Relaxed crystal structures

TiMnAl (Amm2), relaxed in r2SCAN:
{"group": "Amm2", "cell": {"a": 8.218, "b": 5.044, "c": 8.785}, "sites": [["Ti", "4c", 0.1797, 0, 0], ["Ti", "4c", 0.3098, 0, 0.3364], ["Mn", "2a", 0, 0, 0.4972], ["Mn", "2b", 0.5, 0, 0.8383], ["Mn", "4d", 0, 0.2355, 0.2546], ["Al", "4c", 0.2435, 0, 0.6739], ["Al", "4e", 0.5, 0.244, 0.0824]]}

GdTiGe (P4/nmm), relaxed in r2SCAN:
{"group": "P4/nmm", "origin": 2, "cell": {"a": 4.048, "c": 7.86}, "sites": [["Ti", "2a", 0.75, 0.25, 0], ["Gd", "2c", 0.25, 0.25, 0.6476], ["Ge", "2c", 0.25, 0.25, 0.2323]]}

TiMnPd (P4/nmm), relaxed in r2SCAN:
{"group": "P4/nmm", "origin": 2, "cell": {"a": 3.162, "c": 9.197}, "sites": [["Mn", "2c", 0.25, 0.25, 0.075], ["Pd", "2c", 0.25, 0.25, 0.7565], ["Ti", "2c", 0.25, 0.25, 0.4077]]}

TiMnAu (P4/nmm), relaxed in r2SCAN:
{"group": "P4/nmm", "origin": 2, "cell": {"a": 3.267, "c": 9.1}, "sites": [["Mn", "2c", 0.25, 0.25, 0.0739], ["Au", "2c", 0.25, 0.25, 0.7577], ["Ti", "2c", 0.25, 0.25, 0.4118]]}

TiMnCu (P4/nmm), relaxed in r2SCAN:
{"group": "P4/nmm", "origin": 2, "cell": {"a": 3.04, "c": 9.313}, "sites": [["Mn", "2c", 0.25, 0.25, 0.0786], ["Cu", "2c", 0.25, 0.25, 0.7673], ["Ti", "2c", 0.25, 0.25, 0.4039]]}

TiMnPt (P4/nmm), relaxed in r2SCAN:
{"group": "P4/nmm", "origin": 2, "cell": {"a": 3.207, "c": 8.944}, "sites": [["Mn", "2c", 0.25, 0.25, 0.0741], ["Pt", "2c", 0.25, 0.25, 0.754], ["Ti", "2c", 0.25, 0.25, 0.4058]]}

TiMnP (Pnma), relaxed in r2SCAN:
{"group": "Pnma", "cell": {"a": 6.152, "b": 3.461, "c": 7.282}, "sites": [["Ti", "4c", 0.0373, 0.25, 0.6734], ["Mn", "4c", 0.1376, 0.25, 0.061], ["P", "4c", 0.7576, 0.25, 0.1321]]}

TiMnPt (P4/nmm), relaxed in r2SCAN:
{"group": "P4/nmm", "origin": 2, "cell": {"a": 3.224, "c": 17.672}, "sites": [["Mn", "2c", 0.25, 0.25, 0.0435], ["Mn", "2c", 0.25, 0.25, 0.8837], ["Pt", "2c", 0.25, 0.25, 0.2041], ["Ti", "2c", 0.25, 0.25, 0.7177], ["Pt", "2c", 0.25, 0.25, 0.369], ["Ti", "2c", 0.25, 0.25, 0.5449]]}

TiMnPt (P21/m), relaxed in r2SCAN:
{"group": "P2_1/m", "cell": {"a": 5.406, "b": 4.484, "c": 7.673, "beta": 92.97}, "sites": [["Ti", "2e", 0.0033, 0.25, 0.2871], ["Ti", "2e", 0.5154, 0.25, 0.2488], ["Mn", "2e", 0.1585, 0.25, 0.927], ["Mn", "2e", 0.7318, 0.25, 0.5898], ["Pt", "2e", 0.2482, 0.25, 0.5942], ["Pt", "2e", 0.6696, 0.25, 0.9261]]}

TiMnPt (Pnma), relaxed in r2SCAN:
{"group": "Pnma", "cell": {"a": 5.551, "b": 3.937, "c": 8.388}, "sites": [["Ti", "4c", 0.1075, 0.25, 0.2361], ["Mn", "4c", 0.1326, 0.25, 0.5771], ["Pt", "4c", 0.1417, 0.25, 0.9126]]}
